Relaxed structures from a DFT study of these cases:
- the reaction Hf* + 4 Cl* → Hf vacancy + HfCl4(g) at a top Hf atom (originally bonded to 4 O and 3 Cl) on chlorinated monoclinic HfO2(-111), with 9.2 Cl per nm²
- the reaction Hf(acac)* + 3 Cl* → Hf vacancy + HfCl3(acac)(g) at a top Hf atom (originally bonded to 4 O and 3 Cl) on chlorinated monoclinic HfO2(-111), with 9.2 Cl per nm²
- a top Hf atom (originally bonded to 4 O and 3 Cl) carrying 1 acac (the surface has 1 Cl fewer) on chlorinated monoclinic HfO2(-111), with 9.2 Cl per nm²
- the reaction Hf* + 4 Cl* + Hacac(g) → Hf vacancy + HfCl3(acac)(g) + HCl(g) at a top Hf atom (originally bonded to 4 O and 3 Cl) on chlorinated monoclinic HfO2(-111), with 9.2 Cl per nm²
- the reaction Hf* + Cl* + Hacac(g) → Hf(acac)* + HCl(g) at a top Hf atom (originally bonded to 4 O and 3 Cl) on chlorinated monoclinic HfO2(-111), with 9.2 Cl per nm²

They can include metastable forms and reference structures, such as a clean host or a free molecule. Learned potentials proposed many of the starting structures, and made any amorphous part.

A slab (C5Cl23H7Hf36O62), relaxed in r2SCAN+rVV10 with the first 42 atoms held:
133
Lattice="11.8704 0 0 -4.9449 11.0328 0 0 0 30" pbc="T T F"
Cl 4.511 2.11 6
Cl -1.092 5.788 6.001
Cl 5.171 9.465 6
Cl -0.351 2.509 6.469
Cl 5.913 6.187 6.468
Cl 0.31 9.863 6.469
Cl 7.944 3.608 6.684
Cl 2.34 7.286 6.684
Cl -3.265 10.963 6.684
Cl 7.888 0.628 6.99
Cl 2.283 4.305 6.99
Cl -3.322 7.982 6.99
O 10.39 0.469 8.192
Hf 9.594 2.335 8.177
O 4.785 4.146 8.191
Hf 3.989 6.012 8.177
O -0.821 7.824 8.192
Hf -1.616 9.69 8.177
Hf 3.752 2.41 8.281
Hf -1.853 6.087 8.281
Hf 4.413 9.765 8.281
O 4.139 0.48 8.472
O -1.466 4.158 8.473
O 4.799 7.835 8.473
Hf 6.124 0.074 8.667
Hf 0.519 3.752 8.666
Hf 6.784 7.429 8.666
O 1.78 2.051 8.759
O 8.045 5.729 8.76
O 2.44 9.406 8.759
Hf 0.452 0.42 8.874
Hf 6.717 4.098 8.874
Hf 1.112 7.775 8.874
O 5.896 2.092 9.122
O 0.29 5.77 9.121
O 6.556 9.447 9.121
O -0.585 2.196 9.509
O 5.681 5.873 9.509
O 0.076 9.551 9.509
O 8.383 2.891 9.671
O 2.777 6.569 9.671
O -2.828 10.246 9.671
O 3.756 2.936 10.396
O -1.835 6.598 10.374
O 4.422 10.273 10.388
O 6.63 0.185 10.745
O 1.018 3.868 10.747
O 7.276 7.553 10.745
O 0.23 0.295 10.982
O 6.488 3.964 10.987
O 0.89 7.64 10.986
Hf 5.429 2.043 11.289
Hf -0.149 5.702 11.28
Hf 6.097 9.383 11.277
O 4.198 0.412 11.435
O -1.415 4.085 11.454
O 4.848 7.76 11.462
Hf -0.273 2.312 11.62
Hf 5.988 6.003 11.642
Hf 0.389 9.669 11.62
Hf 8.524 3.473 11.652
Hf 2.917 7.138 11.694
Hf -2.675 10.851 11.653
O 9.668 1.682 11.816
O -1.535 9.053 11.831
O 4.071 5.367 11.866
Hf -2.779 7.418 11.948
Hf 8.425 0.057 11.974
Hf 2.818 3.75 11.999
O 1.765 1.832 12.293
O 8.023 5.502 12.252
O 2.419 9.158 12.291
O 7.229 1.896 12.511
O 1.63 5.587 12.531
O -3.963 9.284 12.481
O 4.494 2.847 12.9
O -1.104 6.52 12.863
O 5.147 10.169 12.891
O -0.117 2.886 13.628
O 0.533 10.262 13.64
O 8.808 3.56 13.73
O 6.126 6.555 13.681
O -2.325 10.968 13.74
O 3.251 7.249 13.814
O -3.217 7.374 14.091
O 3.021 11.012 14.135
O 2.407 3.715 14.175
Hf 1.549 1.689 14.409
Hf 7.781 5.356 14.37
Hf 2.206 9.036 14.396
O 0.224 0.079 14.455
O 6.452 3.718 14.526
O 0.858 7.424 14.523
Hf -3.443 9.397 14.504
Hf 7.706 1.997 14.558
Hf 2.129 5.732 14.66
O 9.697 1.578 14.764
O -1.478 8.981 14.832
Hf -1.134 7.031 14.935
Hf 4.485 3.386 15.026
Hf 5.169 10.695 14.969
O 3.461 1.644 15.149
Hf -1.415 3.419 15.078
O -2.201 5.3 15.08
O 4.096 5.341 15.068
O 4.081 8.973 15.202
Hf -0.684 10.807 15.152
Hf 4.941 7.135 15.291
Cl 0.234 5.019 16.062
Cl 6.768 8.886 16.192
Cl 5.99 1.444 16.278
Cl 0.294 2.127 16.591
Cl 6.871 5.84 16.585
Cl 1.042 9.502 16.613
O 2.409 6.539 16.676
Cl 8.639 3.165 16.824
Cl -2.56 10.624 16.843
Cl -1.75 7.314 17.285
O 4.773 7.444 17.278
Cl 4.511 11.016 17.299
Cl 3.883 3.619 17.396
C 2.246 6.574 17.961
H 1.287 4.726 18.432
H 0.173 6.108 18.368
C 4.355 7.685 18.454
C 1.175 5.788 18.657
C 3.077 7.302 18.814
H 5.624 9.259 19.057
H 6.223 7.649 19.444
C 5.326 8.272 19.417
H 1.282 5.92 19.73
H 2.788 7.387 19.85
H 4.905 8.363 20.415

A slab (C5Cl23H7Hf36O62), relaxed in r2SCAN+rVV10 with the first 42 atoms held:
133
Lattice="11.8704 0 0 -4.9449 11.0328 0 0 0 30" pbc="T T F"
Cl 4.511 2.11 6
Cl -1.092 5.788 6.001
Cl 5.171 9.465 6
Cl -0.351 2.509 6.469
Cl 5.913 6.187 6.468
Cl 0.31 9.863 6.469
Cl 7.944 3.608 6.684
Cl 2.34 7.286 6.684
Cl -3.265 10.963 6.684
Cl 7.888 0.628 6.99
Cl 2.283 4.305 6.99
Cl -3.322 7.982 6.99
O 10.39 0.469 8.192
Hf 9.594 2.335 8.177
O 4.785 4.146 8.191
Hf 3.989 6.012 8.177
O -0.821 7.824 8.192
Hf -1.616 9.69 8.177
Hf 3.752 2.41 8.281
Hf -1.853 6.087 8.281
Hf 4.413 9.765 8.281
O 4.139 0.48 8.472
O -1.466 4.158 8.473
O 4.799 7.835 8.473
Hf 6.124 0.074 8.667
Hf 0.519 3.752 8.666
Hf 6.784 7.429 8.666
O 1.78 2.051 8.759
O 8.045 5.729 8.76
O 2.44 9.406 8.759
Hf 0.452 0.42 8.874
Hf 6.717 4.098 8.874
Hf 1.112 7.775 8.874
O 5.896 2.092 9.122
O 0.29 5.77 9.121
O 6.556 9.447 9.121
O -0.585 2.196 9.509
O 5.681 5.873 9.509
O 0.076 9.551 9.509
O 8.383 2.891 9.671
O 2.777 6.569 9.671
O -2.828 10.246 9.671
O 3.763 2.924 10.384
O -1.841 6.603 10.369
O 4.423 10.275 10.394
O 6.635 0.189 10.746
O 1.013 3.862 10.74
O 7.277 7.549 10.753
O 0.229 0.296 10.979
O 6.491 3.967 10.992
O 0.89 7.649 10.986
Hf 5.445 2.038 11.283
Hf -0.162 5.703 11.269
Hf 6.104 9.389 11.277
O 4.203 0.412 11.429
O -1.42 4.083 11.441
O 4.855 7.768 11.463
Hf -0.279 2.313 11.62
Hf 0.394 9.67 11.628
Hf -2.669 10.854 11.643
Hf 8.523 3.478 11.661
Hf 5.978 6.013 11.677
Hf 2.924 7.162 11.681
O 9.667 1.687 11.837
O -1.531 9.052 11.84
O 4.065 5.369 11.854
Hf -2.776 7.415 11.95
Hf 8.43 0.051 11.987
Hf 2.825 3.74 11.968
O 1.754 1.832 12.282
O 8.008 5.504 12.281
O 2.424 9.175 12.301
O 7.236 1.897 12.518
O 1.628 5.585 12.478
O -3.954 9.288 12.472
O 4.5 2.842 12.888
O -1.126 6.485 12.859
O 5.17 10.194 12.894
O -0.133 2.894 13.644
O 0.55 10.279 13.64
O 8.839 3.566 13.75
O 6.094 6.556 13.743
O -2.315 10.988 13.725
O 3.238 7.256 13.768
O 2.39 3.695 14.126
O -3.205 7.373 14.097
O 3.041 11.015 14.163
Hf 1.558 1.695 14.398
Hf 7.78 5.374 14.391
O 0.812 7.432 14.42
Hf 2.207 9.009 14.419
O 0.233 0.084 14.455
O 6.468 3.729 14.517
Hf 2.102 5.718 14.529
Hf -3.426 9.405 14.481
Hf 7.723 2.01 14.551
O -1.47 8.995 14.823
O 9.695 1.583 14.88
Hf 4.494 3.397 15.002
O 4.073 5.324 14.97
Hf -1.133 7.044 14.953
Hf 5.196 10.689 14.977
Hf -1.386 3.439 15.122
O -2.191 5.304 15.132
Hf -0.68 10.828 15.135
O 3.46 1.662 15.157
O 4.12 8.978 15.157
Hf 4.882 7.117 15.425
Cl 0.321 5.06 16.168
Cl 6.831 8.834 16.151
Cl 6.003 1.481 16.27
Cl 0.311 2.127 16.605
Cl 6.805 5.801 16.629
Cl 0.98 9.573 16.61
Cl 2.562 6.932 16.702
Cl -2.565 10.636 16.827
Cl 8.641 3.175 16.871
O 4.867 10.777 17.027
Cl -1.681 7.336 17.305
Cl 3.908 3.667 17.372
O 4.919 7.71 17.455
C 4.908 10.651 18.308
C 5.019 8.111 18.643
H 10.427 1.638 18.677
H 8.741 1.289 18.983
C 5.015 9.465 19.037
C 9.752 0.89 19.091
H 4.323 6.322 19.537
H 6.063 6.494 19.519
C 5.131 7.041 19.683
H 9.962 0.74 20.147
H 5.078 9.611 20.106
H 5.114 7.43 20.697

A slab (C5Cl23H7Hf36O62), relaxed in r2SCAN+rVV10 with the first 42 atoms held:
133
Lattice="11.8704 0 0 -4.9449 11.0328 0 0 0 30" pbc="T T F"
Cl 4.511 2.11 6
Cl -1.092 5.788 6.001
Cl 5.171 9.465 6
Cl -0.351 2.509 6.469
Cl 5.913 6.187 6.468
Cl 0.31 9.863 6.469
Cl 7.944 3.608 6.684
Cl 2.34 7.286 6.684
Cl -3.265 10.963 6.684
Cl 7.888 0.628 6.99
Cl 2.283 4.305 6.99
Cl -3.322 7.982 6.99
O 10.39 0.469 8.192
Hf 9.594 2.335 8.177
O 4.785 4.146 8.191
Hf 3.989 6.012 8.177
O -0.821 7.824 8.192
Hf -1.616 9.69 8.177
Hf 3.752 2.41 8.281
Hf -1.853 6.087 8.281
Hf 4.413 9.765 8.281
O 4.139 0.48 8.472
O -1.466 4.158 8.473
O 4.799 7.835 8.473
Hf 6.124 0.074 8.667
Hf 0.519 3.752 8.666
Hf 6.784 7.429 8.666
O 1.78 2.051 8.759
O 8.045 5.729 8.76
O 2.44 9.406 8.759
Hf 0.452 0.42 8.874
Hf 6.717 4.098 8.874
Hf 1.112 7.775 8.874
O 5.896 2.092 9.122
O 0.29 5.77 9.121
O 6.556 9.447 9.121
O -0.585 2.196 9.509
O 5.681 5.873 9.509
O 0.076 9.551 9.509
O 8.383 2.891 9.671
O 2.777 6.569 9.671
O -2.828 10.246 9.671
O 3.769 2.915 10.389
O -1.844 6.618 10.362
O 4.418 10.269 10.396
O 6.632 0.188 10.749
O 1.016 3.858 10.736
O 7.275 7.56 10.753
O 0.229 0.292 10.98
O 6.487 3.957 10.996
O 0.893 7.656 10.984
Hf 5.454 2.027 11.284
Hf -0.175 5.71 11.26
Hf 6.104 9.391 11.28
O 4.2 0.412 11.443
O -1.418 4.083 11.439
O 4.859 7.764 11.464
Hf -0.279 2.311 11.616
Hf 0.397 9.67 11.641
Hf 8.527 3.469 11.658
Hf 5.978 6.006 11.668
Hf 2.925 7.173 11.677
Hf -2.673 10.847 11.653
O 9.669 1.683 11.819
O -1.533 9.06 11.844
O 4.064 5.363 11.855
Hf -2.782 7.43 11.949
Hf 8.43 0.044 11.995
Hf 2.819 3.736 11.956
O 8.022 5.508 12.243
O 1.757 1.826 12.279
O 2.421 9.178 12.319
O 7.241 1.884 12.532
O 1.621 5.584 12.458
O -3.96 9.295 12.504
O -1.136 6.503 12.841
O 4.503 2.825 12.901
O 5.165 10.195 12.891
O -0.115 2.895 13.638
O 8.848 3.56 13.74
O 6.096 6.51 13.738
O 3.235 7.25 13.748
O 0.542 10.294 13.653
O -2.34 11.003 13.757
O 2.387 3.694 14.107
O -3.217 7.379 14.103
O 3.042 10.993 14.184
Hf 1.551 1.704 14.4
Hf 7.83 5.359 14.354
O 0.789 7.454 14.355
O 0.223 0.074 14.497
O 6.485 3.732 14.516
Hf 2.077 5.732 14.485
Hf 2.221 8.997 14.46
Hf -3.468 9.403 14.543
Hf 7.747 1.998 14.571
O 9.728 1.585 14.79
O -1.503 9.013 14.823
Hf -1.127 7.067 14.936
Hf 4.515 3.397 14.961
O 4.021 5.314 14.969
Hf 5.177 10.683 14.988
Hf -1.364 3.43 15.125
O -2.114 5.297 15.069
O 4.179 8.917 15.147
Hf -0.7 10.847 15.131
O 3.422 1.705 15.263
Hf 4.922 7.049 15.414
Cl 0.378 5.058 16.181
Cl 5.993 1.505 16.27
Cl 6.732 8.857 16.276
Cl 0.318 2.122 16.616
Cl 7.12 5.867 16.579
Cl 2.493 7.127 16.6
Cl 0.895 9.613 16.617
Cl 8.692 3.151 16.859
Cl -2.579 10.602 16.857
O 4.414 3.892 16.992
Cl -1.623 7.318 17.301
Cl 4.444 10.955 17.308
O 4.903 6.799 17.484
C 4.18 3.948 18.247
H 2.8 2.332 18.29
C 4.78 6.379 18.672
H 4.417 1.919 18.825
C 3.649 2.696 18.874
C 4.404 5.075 19.042
H 4.471 8.305 19.507
C 5.045 7.403 19.729
H 6.101 7.684 19.677
H 3.35 2.837 19.909
H 4.246 4.93 20.102
H 4.818 7.045 20.73

A slab (C5Cl23H7Hf36O62), relaxed in r2SCAN+rVV10 with the first 42 atoms held:
133
Lattice="11.8704 0 0 -4.9449 11.0328 0 0 0 30" pbc="T T F"
Cl 4.511 2.11 6
Cl -1.092 5.788 6.001
Cl 5.171 9.465 6
Cl -0.351 2.509 6.469
Cl 5.913 6.187 6.468
Cl 0.31 9.863 6.469
Cl 7.944 3.608 6.684
Cl 2.34 7.286 6.684
Cl -3.265 10.963 6.684
Cl 7.888 0.628 6.99
Cl 2.283 4.305 6.99
Cl -3.322 7.982 6.99
O 10.39 0.469 8.192
Hf 9.594 2.335 8.177
O 4.785 4.146 8.191
Hf 3.989 6.012 8.177
O -0.821 7.824 8.192
Hf -1.616 9.69 8.177
Hf 3.752 2.41 8.281
Hf -1.853 6.087 8.281
Hf 4.413 9.765 8.281
O 4.139 0.48 8.472
O -1.466 4.158 8.473
O 4.799 7.835 8.473
Hf 6.124 0.074 8.667
Hf 0.519 3.752 8.666
Hf 6.784 7.429 8.666
O 1.78 2.051 8.759
O 8.045 5.729 8.76
O 2.44 9.406 8.759
Hf 0.452 0.42 8.874
Hf 6.717 4.098 8.874
Hf 1.112 7.775 8.874
O 5.896 2.092 9.122
O 0.29 5.77 9.121
O 6.556 9.447 9.121
O -0.585 2.196 9.509
O 5.681 5.873 9.509
O 0.076 9.551 9.509
O 8.383 2.891 9.671
O 2.777 6.569 9.671
O -2.828 10.246 9.671
O 3.768 2.923 10.389
O -1.849 6.601 10.37
O 4.416 10.266 10.393
O 1.016 3.861 10.737
O 6.628 0.196 10.751
O 7.278 7.539 10.751
O 0.225 0.285 10.982
O 6.496 3.974 10.99
O 0.889 7.648 10.98
Hf 5.443 2.033 11.285
Hf -0.166 5.704 11.26
Hf 6.1 9.385 11.278
O 4.193 0.413 11.439
O -1.417 4.084 11.446
O 4.871 7.756 11.493
Hf -0.282 2.31 11.608
Hf 0.387 9.666 11.626
Hf 8.521 3.497 11.679
Hf 6.004 5.991 11.675
Hf 2.926 7.166 11.667
Hf -2.676 10.833 11.652
O 9.66 1.697 11.825
O -1.539 9.044 11.831
O 4.074 5.369 11.857
Hf 8.425 0.059 11.987
Hf 2.826 3.739 11.97
Hf -2.785 7.395 11.967
O 1.754 1.822 12.274
O 8.018 5.506 12.32
O 2.415 9.179 12.297
O 7.227 1.929 12.525
O 1.632 5.585 12.467
O -3.969 9.257 12.504
O -1.123 6.491 12.846
O 4.516 2.849 12.902
O 5.157 10.195 12.88
O -0.122 2.893 13.626
O 0.533 10.289 13.63
O 3.219 7.265 13.741
O -2.36 10.971 13.731
O 8.818 3.598 13.783
O 6.145 6.515 13.777
O 2.363 3.681 14.109
O -3.194 7.346 14.148
O 3.01 11.025 14.15
Hf 1.542 1.681 14.389
O 0.803 7.443 14.36
Hf 2.184 9.027 14.43
O 0.216 0.043 14.497
Hf 7.837 5.374 14.538
Hf 2.072 5.71 14.513
Hf -3.462 9.38 14.532
Hf 7.716 2.013 14.564
O 9.714 1.58 14.73
O 6.466 3.799 14.651
O -1.489 9.001 14.778
O 4.027 5.31 14.911
Hf -1.099 7.059 14.927
Hf 4.472 3.392 15.005
Hf 5.179 10.707 14.969
Hf -1.346 3.402 15.117
O -2.058 5.28 15.134
O 4.112 8.999 15.131
Hf -0.705 10.831 15.114
O 3.424 1.658 15.154
Hf 4.832 7.128 15.215
Cl 5.941 1.507 16.246
Cl 0.402 5.044 16.208
Cl 6.746 8.689 16.197
Cl 0.296 2.111 16.599
O 7.622 5.759 16.58
Cl 2.546 7.117 16.62
Cl 0.958 9.648 16.589
Cl 8.63 2.974 16.8
Cl -2.624 10.6 16.801
O 5.212 6.552 17.076
Cl -1.394 7.524 17.289
Cl 4.631 10.916 17.333
Cl 3.838 3.685 17.357
H -2.054 5.067 17.896
C 7.759 5.772 17.858
C 5.501 6.6 18.321
C 8.987 5.267 18.558
C 6.763 6.227 18.729
H 4.114 8.053 18.991
H 8.718 4.36 19.104
H 3.596 6.387 19.21
H -2.576 6.013 19.29
C 4.457 7.055 19.276
H 6.992 6.237 19.785
H 4.835 7.074 20.296

A slab (C5Cl23H7Hf36O62), relaxed in r2SCAN+rVV10 with the first 42 atoms held:
133
Lattice="11.8704 0 0 -4.9449 11.0328 0 0 0 30" pbc="T T F"
Cl 4.511 2.11 6
Cl -1.092 5.788 6.001
Cl 5.171 9.465 6
Cl -0.351 2.509 6.469
Cl 5.913 6.187 6.468
Cl 0.31 9.863 6.469
Cl 7.944 3.608 6.684
Cl 2.34 7.286 6.684
Cl -3.265 10.963 6.684
Cl 7.888 0.628 6.99
Cl 2.283 4.305 6.99
Cl -3.322 7.982 6.99
O 10.39 0.469 8.192
Hf 9.594 2.335 8.177
O 4.785 4.146 8.191
Hf 3.989 6.012 8.177
O -0.821 7.824 8.192
Hf -1.616 9.69 8.177
Hf 3.752 2.41 8.281
Hf -1.853 6.087 8.281
Hf 4.413 9.765 8.281
O 4.139 0.48 8.472
O -1.466 4.158 8.473
O 4.799 7.835 8.473
Hf 6.124 0.074 8.667
Hf 0.519 3.752 8.666
Hf 6.784 7.429 8.666
O 1.78 2.051 8.759
O 8.045 5.729 8.76
O 2.44 9.406 8.759
Hf 0.452 0.42 8.874
Hf 6.717 4.098 8.874
Hf 1.112 7.775 8.874
O 5.896 2.092 9.122
O 0.29 5.77 9.121
O 6.556 9.447 9.121
O -0.585 2.196 9.509
O 5.681 5.873 9.509
O 0.076 9.551 9.509
O 8.383 2.891 9.671
O 2.777 6.569 9.671
O -2.828 10.246 9.671
O 3.762 2.919 10.353
O -1.873 6.581 10.416
O 4.447 10.287 10.387
O 6.618 0.185 10.729
O 0.991 3.86 10.726
O 7.288 7.542 10.763
O 0.235 0.28 10.995
O 6.495 3.984 10.962
O 0.884 7.644 10.997
Hf 5.467 2.005 11.231
Hf -0.182 5.7 11.259
Hf 6.104 9.382 11.284
O 4.852 7.763 11.413
O 4.212 0.406 11.504
O -1.41 4.087 11.543
Hf -0.274 2.297 11.641
Hf 5.969 5.971 11.562
Hf 8.511 3.465 11.723
Hf 2.914 7.195 11.718
Hf 0.4 9.647 11.651
Hf -2.676 10.818 11.688
O 4.053 5.378 11.835
O -1.555 9.036 11.81
Hf 8.385 0.099 11.945
O 9.677 1.69 11.854
Hf 2.788 3.769 11.908
Hf -2.803 7.441 12.018
O 1.777 1.827 12.285
O 2.472 9.209 12.264
O 7.227 1.966 12.439
O 7.953 5.493 12.38
O 1.573 5.566 12.474
O -3.961 9.272 12.561
O 4.514 2.901 12.777
O -1.079 6.567 12.909
O 5.165 10.188 12.898
O 0.493 9.983 13.647
O -0.185 2.707 13.68
O 3.034 7.236 13.764
O -2.312 10.957 13.802
O 8.856 3.516 13.893
O 8.03 0.086 14.02
O 2.541 3.723 14.034
Cl 5.78 6.716 13.995
O -3.225 7.332 14.172
Hf 1.533 1.664 14.416
Hf 7.845 5.342 14.508
Hf 1.933 5.685 14.544
Hf 2.253 9.022 14.475
O 0.243 0.089 14.578
O 6.461 3.848 14.636
O 5.631 1.376 14.705
Hf 7.591 1.979 14.727
Hf 4.544 3.128 14.735
Hf -3.443 9.369 14.686
Hf -1.054 6.905 14.933
Hf 5.09 10.684 14.861
O 0.124 5.056 15.049
O 0.931 7.453 15.041
O -1.473 8.898 14.98
Hf -0.641 10.87 15.133
Hf -1.275 3.485 15.219
O 9.632 1.583 15.394
O 3.323 1.7 15.444
O -2.26 5.281 15.42
O 3.859 9.298 15.539
Cl 3.716 5.117 16.286
Cl 6.548 8.935 16.257
Cl 0.643 2.493 16.61
Cl 1.073 9.987 16.685
Cl 7.213 5.824 16.937
Cl -2.567 10.511 16.911
Cl 7.13 2.222 17.107
Cl -1.284 7.22 17.571
Cl 9.961 3.7 17.899
Hf 9.008 5.768 18.855
H 6.894 9.693 19.187
H 5.201 3.513 19.335
O 7.95 7.447 19.395
H 5.225 9.176 19.579
O 7.424 4.868 19.748
C 6.715 7.639 19.697
C 6.28 9.058 19.824
C 5.825 6.585 19.931
C 6.206 5.247 19.958
H 4.794 6.826 20.143
C 5.236 4.154 20.222
H 4.239 4.526 20.445
Cl -1.513 5.72 20.761
H 6.424 9.378 20.861
H 5.601 3.531 21.04

A slab (C5Cl23H7Hf36O62), relaxed in r2SCAN+rVV10 with the first 42 atoms held:
133
Lattice="11.8704 0 0 -4.9449 11.0328 0 0 0 30" pbc="T T F"
Cl 4.511 2.11 6
Cl -1.092 5.788 6.001
Cl 5.171 9.465 6
Cl -0.351 2.509 6.469
Cl 5.913 6.187 6.468
Cl 0.31 9.863 6.469
Cl 7.944 3.608 6.684
Cl 2.34 7.286 6.684
Cl -3.265 10.963 6.684
Cl 7.888 0.628 6.99
Cl 2.283 4.305 6.99
Cl -3.322 7.982 6.99
O 10.39 0.469 8.192
Hf 9.594 2.335 8.177
O 4.785 4.146 8.191
Hf 3.989 6.012 8.177
O -0.821 7.824 8.192
Hf -1.616 9.69 8.177
Hf 3.752 2.41 8.281
Hf -1.853 6.087 8.281
Hf 4.413 9.765 8.281
O 4.139 0.48 8.472
O -1.466 4.158 8.473
O 4.799 7.835 8.473
Hf 6.124 0.074 8.667
Hf 0.519 3.752 8.666
Hf 6.784 7.429 8.666
O 1.78 2.051 8.759
O 8.045 5.729 8.76
O 2.44 9.406 8.759
Hf 0.452 0.42 8.874
Hf 6.717 4.098 8.874
Hf 1.112 7.775 8.874
O 5.896 2.092 9.122
O 0.29 5.77 9.121
O 6.556 9.447 9.121
O -0.585 2.196 9.509
O 5.681 5.873 9.509
O 0.076 9.551 9.509
O 8.383 2.891 9.671
O 2.777 6.569 9.671
O -2.828 10.246 9.671
O 3.768 2.911 10.394
O -1.866 6.595 10.397
O 4.447 10.278 10.412
O 1.009 3.851 10.737
O 6.628 0.206 10.753
O 7.283 7.55 10.757
O 0.233 0.282 11
O 6.496 3.968 10.969
O 0.881 7.647 10.992
Hf 5.437 2.029 11.293
Hf -0.186 5.703 11.272
Hf 6.112 9.373 11.3
O 4.849 7.758 11.409
O 4.201 0.409 11.493
O -1.417 4.083 11.478
Hf 5.966 5.97 11.542
Hf -0.263 2.309 11.63
Hf 0.396 9.666 11.63
Hf 8.534 3.452 11.669
Hf 2.914 7.183 11.697
Hf -2.683 10.828 11.689
O 9.678 1.676 11.825
O 4.055 5.375 11.825
O -1.547 9.052 11.812
Hf 8.411 0.067 11.983
Hf 2.828 3.745 11.99
Hf -2.764 7.445 12.007
O 1.766 1.826 12.316
O 7.964 5.505 12.316
O 2.439 9.209 12.251
O 7.255 1.947 12.511
O 1.588 5.567 12.456
O -3.96 9.28 12.555
O 4.532 2.87 12.89
O -1.104 6.534 12.905
O 5.149 10.115 12.956
O -0.174 2.777 13.647
O 0.484 10.05 13.647
O 3.018 7.282 13.741
O 8.879 3.596 13.774
O -2.344 10.977 13.792
Cl 5.771 6.661 13.965
O 2.523 3.761 14.121
O -3.214 7.334 14.149
O 3.056 11.006 14.105
Hf 1.475 1.687 14.427
Hf 7.862 5.331 14.373
Hf 2.177 9.017 14.408
Hf 1.845 5.722 14.504
O 0.205 0.063 14.641
Hf 7.616 2.003 14.624
O 6.489 3.874 14.667
Hf -3.436 9.362 14.667
O 5.715 1.405 14.96
O 9.709 1.543 14.952
Hf 4.542 3.198 15.034
O 0.873 7.516 14.966
O -1.473 8.95 14.961
Hf 5.12 10.655 14.955
O 0.038 5.092 15.056
Hf -1.123 6.941 15.083
Hf -0.688 10.925 15.125
Hf -1.365 3.528 15.161
O 3.263 1.69 15.371
O 9.481 5.311 15.489
O 3.712 9.195 15.79
Cl 3.666 5.494 16.144
Cl 6.66 8.591 16.156
Cl 0.433 2.556 16.65
Cl 1.054 9.992 16.766
Cl 8.431 3.028 16.862
Cl -2.607 10.548 16.886
Cl 5.053 3.03 17.438
Cl -1.21 7.165 17.487
Cl 10.075 0.059 17.565
Hf 3.471 9.226 17.827
H 1 5.378 18.102
O 2.438 7.501 18.18
O 4.942 8.109 18.609
H 7.016 6.493 18.661
C 2.663 6.437 18.876
C 1.521 5.509 19.052
C 5.03 6.952 19.189
C 3.921 6.147 19.407
H 1.833 4.55 19.455
C 6.403 6.537 19.566
H 0.793 5.976 19.723
Cl 2.627 10.32 19.731
H 4.063 5.198 19.899
H 6.42 5.569 20.059
H 6.854 7.301 20.203
